Relaxed surfaces of MgGeO3 (C2/c)

Miller indices refer to the conventional cell with roughly a = 9.6 Å, b = 8.9 Å, c = 5.2 Å, beta = 101.0°. A slab's termination, or an adsorbate's site, needn't be the most stable one. Unless it was free, the lattice is the bulk crystal's, which may come from another functional.

A (110) slab (8 Ge, 8 Mg and 24 O atoms), relaxed in r2SCAN+rVV10:
40
Lattice="5.1501 0 0 0.8773 6.4685 0 0 0 26.9064" pbc="T T F"
O 1.048 0.866 7.118
O 5.609 3.767 7.752
Mg 1.215 5.667 7.774
Ge 1.136 2.212 8.139
O 4.647 6.175 8.481
O 2.863 2.496 8.715
Mg 3.99 4.337 8.921
O 2.234 5.222 9.414
Ge 3.702 1.091 9.496
O 0.241 1.742 9.703
O 4.94 4.363 10.739
Ge 1.481 4.956 10.928
O 2.978 0.808 11.024
O 2.36 3.536 11.596
Mg 1.278 1.638 11.651
O 1.362 6.227 12.101
Ge 4.043 3.801 12.199
O 4.787 2.328 12.619
Mg 3.857 0.543 12.835
O 3.921 5.129 13.306
O 2.107 1.34 13.6
Mg 2.171 5.925 14.071
O 1.24 4.141 14.288
Ge 1.984 2.668 14.707
O 4.666 0.242 14.805
O 3.667 2.932 15.31
Mg 4.749 4.831 15.256
O 3.05 5.66 15.883
Ge 4.546 1.513 15.978
O 1.087 2.105 16.167
O 5.786 4.727 17.204
Ge 2.325 5.378 17.41
O 3.794 1.246 17.492
Mg 2.038 2.131 17.985
O 3.164 3.973 18.192
O 1.381 0.293 18.425
Ge 4.891 4.256 18.767
Mg 4.812 0.801 19.133
O 0.418 2.701 19.155
O 4.979 5.602 19.788

A (010) slab (12 Ge, 12 Mg and 36 O atoms), relaxed in r2SCAN+rVV10:
60
Lattice="5.1501 0 0 1.7545 9.4004 0 0 0 27.5632" pbc="T T F"
O 1.091 3.481 7.177
O 3.239 5.92 7.177
Mg 4.74 4.7 7.519
Ge 1.986 2.776 8.432
Ge 2.344 6.624 8.432
O 2.229 1.067 8.563
O 2.101 8.333 8.563
Mg 3.863 0 8.741
O 3.701 3.376 8.686
O 5.779 6.024 8.686
O 1.145 3.394 9.952
O 3.185 6.006 9.952
Mg 1.288 0 10.115
O 4.709 1.111 10.157
Ge 4.595 2.85 10.176
Ge 4.885 6.55 10.176
O 4.77 8.289 10.157
Mg 2.165 4.7 11.36
O 3.845 3.603 11.505
O 5.635 5.797 11.505
O 2.182 1.093 11.611
O 2.148 8.307 11.611
Mg 3.863 0 11.781
Ge 1.433 1.876 12.927
Ge 2.896 7.525 12.927
O 1.345 3.611 12.974
Mg 4.74 4.7 12.968
O 2.985 5.789 12.974
O 4.884 1.302 13.161
O 4.596 8.098 13.161
O 2.309 1.302 14.402
O 2.021 8.098 14.402
Ge 4.009 1.876 14.636
O 3.92 3.611 14.589
Mg 2.165 4.7 14.595
O 5.56 5.789 14.589
Ge 5.471 7.525 14.636
Mg 1.288 0 15.783
O 4.757 1.093 15.953
O 4.723 8.307 15.953
O 1.27 3.603 16.058
O 3.06 5.797 16.058
Mg 4.74 4.7 16.203
Mg 3.863 0 17.449
O 2.134 1.111 17.406
Ge 2.02 2.85 17.387
Ge 2.31 6.55 17.387
O 2.195 8.289 17.406
O 3.72 3.394 17.611
O 5.76 6.006 17.611
Mg 1.288 0 18.822
O 1.126 3.376 18.878
O 3.204 6.024 18.878
O 4.804 1.067 19
O 4.676 8.333 19
Ge 4.561 2.776 19.131
Ge 4.919 6.624 19.131
Mg 2.165 4.7 20.044
O 3.666 3.481 20.386
O 5.814 5.92 20.386

A (130) slab (16 Ge, 16 Mg and 48 O atoms), relaxed in r2SCAN+rVV10:
80
Lattice="5.1501 0 0 -2.5183 14.7843 0 0 0 27.6143" pbc="T T F"
O 1.941 9.864 7.16
O 2.771 7.007 7.734
Mg 0.378 10.782 7.834
O -1.045 12.131 7.883
Ge 2.725 8.67 8.076
O -0.698 9.166 8.543
Mg 2.059 5.823 9.03
O 1.464 11.769 9.349
Ge -1.967 12.393 9.272
O 0.312 6.532 9.429
O 1.344 4.044 9.842
Ge 0.198 8.216 9.787
O 1.894 8.839 9.76
O -2.178 13.996 9.919
Mg 3.859 0.138 10.411
O 2.249 1.257 10.537
O -1.126 11.364 10.558
Mg -0.292 5.142 10.651
O 3.07 6.065 10.716
Ge 2.119 2.934 10.905
Ge 0.578 11.803 10.919
O 3.842 3.413 11.286
O -0.5 8.58 11.314
Mg 2.984 9.668 11.445
O 0.47 13.476 11.442
Mg -1.249 14.537 11.706
O 1.334 10.704 11.98
O 4.712 0.82 12.104
Ge 2.353 6.532 12.197
O 0.669 5.886 12.279
O 1.225 3.088 12.495
Ge 4.675 2.485 12.609
O 2.22 8.167 12.729
O -2.169 13.082 12.794
Mg 0.441 9.19 13.001
O -1.31 10.239 13.34
Mg 1.305 14.05 13.319
O 3.244 5.523 13.401
O 2.127 0.34 13.524
Ge -0.224 6.024 13.846
Ge -1.417 11.907 13.769
O 3.901 2.807 14.09
O 0.265 12.408 14.213
Mg 2.204 3.881 14.295
O -0.332 7.692 14.275
Mg 3.068 8.741 14.613
O 0.528 4.849 14.82
O 1.289 9.764 14.885
Ge 1.353 0.662 15.005
O 4.802 0.059 15.119
O 2.84 12.045 15.336
Ge 1.156 11.399 15.417
O 1.316 2.327 15.51
O 2.175 7.228 15.634
Mg -0.392 3.394 15.909
O 3.039 4.456 16.172
Mg 0.525 8.264 16.17
O -1.141 9.351 16.3
O -0.333 14.518 16.328
Ge 3.908 0.213 16.709
Ge 2.931 6.128 16.695
O 0.44 11.866 16.899
Mg -1.349 12.789 16.963
O 3.778 1.89 17.077
O -0.515 6.567 17.057
Mg 2.169 3.009 17.204
O 0.537 3.935 17.696
Ge 3.312 9.716 17.827
O 2.166 13.887 17.773
O 1.615 9.092 17.854
O 3.197 11.4 18.186
Ge 0.326 5.538 18.342
O 2.045 6.162 18.265
Mg 1.45 12.108 18.584
O -0.943 8.766 19.071
Ge 0.784 9.262 19.538
O -0.596 5.8 19.731
Mg 3.132 7.149 19.78
O 0.738 10.925 19.88
O 1.568 8.068 20.454

A (22-1) slab (16 Ge, 16 Mg and 48 O atoms), relaxed in r2SCAN+rVV10 with the first 34 atoms held:
80
Lattice="6.5277 0 0 -0.9075 11.3934 0 0 0 25.7023" pbc="T T F"
Mg 1.11 2.35 10.792
O 5.66 3.045 10.773
Ge 1.5 7.801 10.82
O 1.592 4.285 11.092
Mg -0.31 4.982 11.212
O 4.225 5.685 11.178
Ge 0.002 10.471 11.166
Ge 4.449 2.142 11.644
O 0.227 6.928 11.632
Mg 4.762 7.631 11.597
O 2.859 8.328 11.717
Ge 2.951 4.812 11.989
O 5.319 9.568 12.036
Mg 3.342 10.263 12.017
O 1.308 10.96 12.321
O 4.903 0.72 12.481
O 3.656 3.332 12.757
O 1.01 2.092 12.946
O -0.237 4.704 13.222
O 2.451 5.858 13.381
Ge 1.715 0.612 13.713
Mg 0.418 6.554 13.685
O 4.968 7.25 13.666
O 0.9 8.489 13.985
Ge 0.218 3.282 14.059
Mg 5.525 9.186 14.105
O 3.532 9.889 14.07
Mg 4.977 0.442 14.49
Ge 3.757 6.346 14.536
O -0.465 11.132 14.525
O 3.074 1.139 14.61
O 5.534 2.378 14.929
Mg 3.557 3.074 14.91
Ge 2.259 9.016 14.882
O 1.393 5.156 7.207
O 0.101 7.77 7.371
O 2.795 9.024 7.682
Mg 0.915 9.514 7.927
O 5.528 10.215 8.01
O 2.274 0.219 8.13
Ge 0.566 6.421 8.215
O 4.984 1.508 8.289
Ge 1.999 3.95 8.261
Mg 0.318 0.652 8.422
O 3.622 4.245 8.58
Ge 4.159 9.341 8.64
O 0.895 2.734 8.682
Mg 5.391 3.359 8.8
Ge 3.675 0.618 9.041
O 5.959 5.348 9.075
Mg 4.015 6.179 9.203
O 1.923 6.705 9.437
O 4.654 7.952 9.59
O 3.474 10.619 9.897
O 0.813 9.293 10.094
O 0.499 0.538 10.391
O 3.171 1.767 10.428
O 1.496 3.657 15.275
O 4.168 4.886 15.312
O 2.946 7.524 15.608
O 0.285 6.198 15.805
O 5.633 8.865 16.112
O 1.837 10.112 16.265
Mg -0.256 10.638 16.499
O 5.235 0.076 16.627
Ge 0.991 4.806 16.661
Mg 5.804 2.065 16.903
O 3.772 2.689 17.02
O 1.045 1.179 17.122
Ge -0.4 7.477 17.062
Mg 4.349 4.772 17.28
Ge 2.668 1.474 17.441
O 6.211 3.916 17.413
Ge 3.193 10.396 17.487
O 2.392 5.204 17.573
O 4.759 6.602 17.693
Mg 2.845 7.303 17.775
O 0.964 7.793 18.02
O 3.659 9.048 18.331
O 3.274 0.268 18.495

A (110) slab (12 Ge, 12 Mg and 36 O atoms), relaxed in r2SCAN+rVV10 with the first 26 atoms held:
60
Lattice="5.1501 0 0 0.8773 6.4685 0 0 0 33.3647" pbc="T T F"
O 4.755 2.359 12.565
Mg 3.863 0.56 12.861
O 3.917 5.129 13.288
O 2.11 1.34 13.618
Mg 2.165 5.908 14.045
O 1.273 4.109 14.342
O 4.685 0.24 14.781
Ge 2.024 2.636 14.782
Mg 4.74 4.825 15.192
O 3.727 2.91 15.336
O 3.057 5.713 15.858
Ge 4.599 1.474 16.011
O 1.152 2.043 16.253
O 5.752 4.788 17.112
Ge 2.305 5.356 17.354
O 3.848 1.117 17.506
O 3.177 3.921 18.029
Mg 2.165 2.006 18.173
O 1.342 0.122 18.583
Ge 4.88 4.195 18.583
O 0.482 2.721 19.023
Mg 4.74 0.922 19.319
O 4.794 5.491 19.746
O 2.987 1.702 20.077
Mg 3.042 6.271 20.504
O 2.15 4.471 20.8
O 1.029 0.899 7.105
O 5.591 3.795 7.741
Mg 1.189 5.701 7.756
Ge 1.115 2.239 8.134
O 4.623 6.21 8.469
O 2.841 2.523 8.716
Mg 3.963 4.369 8.891
O 2.211 5.258 9.395
Ge 3.682 1.117 9.498
O 5.374 1.765 9.696
O 4.906 4.405 10.706
Ge 1.449 4.986 10.902
O 2.965 0.823 11.029
O 2.322 3.563 11.574
Mg 1.272 1.66 11.665
O 1.351 6.236 12.1
Ge 4.007 3.823 12.153
Ge 2.898 3.008 21.212
O 0.404 0.595 21.264
Mg 5.633 5.171 21.7
O 4.583 3.268 21.791
O 3.94 6.007 22.336
Ge 0.305 1.845 22.463
O 1.998 2.426 22.659
O 1.531 5.066 23.668
Ge 3.222 5.714 23.866
O 4.694 1.573 23.97
Mg 2.941 2.462 24.474
O 4.064 4.308 24.648
O 2.281 0.621 24.896
Ge 0.639 4.591 25.23
Mg 0.566 1.129 25.608
O 1.314 3.035 25.624
O 5.876 5.932 26.259

A (010) slab (20 Ge, 20 Mg and 60 O atoms), relaxed in r2SCAN+rVV10 with the first 40 atoms held:
100
Lattice="5.1501 0 0 1.7545 9.4004 0 0 0 36.4512" pbc="T T F"
O 2.3 1.292 14.413
O 2.03 8.108 14.413
Ge 4.003 1.872 14.627
O 3.917 3.613 14.582
Mg 2.165 4.7 14.597
O 5.563 5.787 14.582
Ge 5.477 7.528 14.627
Mg 1.288 0 15.833
O 4.755 1.104 15.959
O 1.273 3.596 16.048
O 3.057 5.804 16.048
O 4.725 8.297 15.959
Mg 4.74 4.7 16.174
Mg 3.863 0 17.411
O 2.11 1.087 17.425
Ge 2.024 2.828 17.38
Ge 2.305 6.572 17.38
O 2.219 8.314 17.425
O 3.727 3.408 17.595
O 5.752 5.992 17.595
O 1.152 3.408 18.857
O 3.177 5.992 18.857
Mg 1.288 0 19.041
O 4.685 1.087 19.026
O 4.794 8.314 19.026
Ge 4.599 2.828 19.071
Ge 4.88 6.572 19.071
Mg 2.165 4.7 20.277
O 3.848 3.596 20.403
O 5.632 5.804 20.403
O 2.18 1.104 20.492
O 2.15 8.297 20.492
Mg 3.863 0 20.618
Ge 1.428 1.872 21.824
Ge 2.901 7.528 21.824
O 1.342 3.613 21.869
Mg 4.74 4.7 21.855
O 2.987 5.787 21.869
O 4.875 1.292 22.039
O 4.605 8.108 22.039
O 1.091 3.48 7.175
O 3.239 5.92 7.175
Mg 4.74 4.7 7.517
Ge 1.986 2.777 8.43
Ge 2.344 6.624 8.43
O 2.228 1.067 8.564
O 2.102 8.333 8.564
Mg 3.863 0 8.74
O 3.702 3.376 8.684
O 5.778 6.024 8.684
O 1.145 3.394 9.951
O 3.184 6.006 9.951
Mg 1.288 0 10.117
O 4.71 1.111 10.156
Ge 4.596 2.851 10.174
Ge 4.884 6.55 10.174
O 4.77 8.289 10.156
Mg 2.165 4.7 11.36
O 3.845 3.603 11.502
O 5.635 5.797 11.502
O 2.181 1.092 11.616
O 2.149 8.309 11.616
Mg 3.863 0 11.776
Ge 1.432 1.871 12.934
Ge 2.898 7.529 12.934
O 1.345 3.607 12.974
Mg 4.74 4.7 12.962
O 2.985 5.793 12.974
O 4.879 1.3 13.158
O 4.601 8.101 13.158
O 2.304 1.3 23.293
O 2.026 8.101 23.293
Ge 4.007 1.871 23.517
O 3.92 3.607 23.478
Mg 2.165 4.7 23.49
O 5.56 5.793 23.478
Ge 5.473 7.529 23.517
Mg 1.288 0 24.675
O 4.756 1.092 24.835
O 4.724 8.309 24.835
O 1.269 3.603 24.949
O 3.06 5.797 24.949
Mg 4.74 4.7 25.091
Mg 3.863 0 26.335
O 2.134 1.111 26.295
Ge 2.021 2.851 26.277
Ge 2.309 6.55 26.277
O 2.195 8.289 26.295
O 3.72 3.394 26.501
O 5.759 6.006 26.501
Mg 1.288 0 27.711
O 1.127 3.376 27.768
O 3.203 6.024 27.768
O 4.803 1.067 27.887
O 4.677 8.333 27.887
Ge 4.561 2.777 28.021
Ge 4.919 6.624 28.021
Mg 2.165 4.7 28.934
O 3.666 3.48 29.276
O 5.814 5.92 29.276
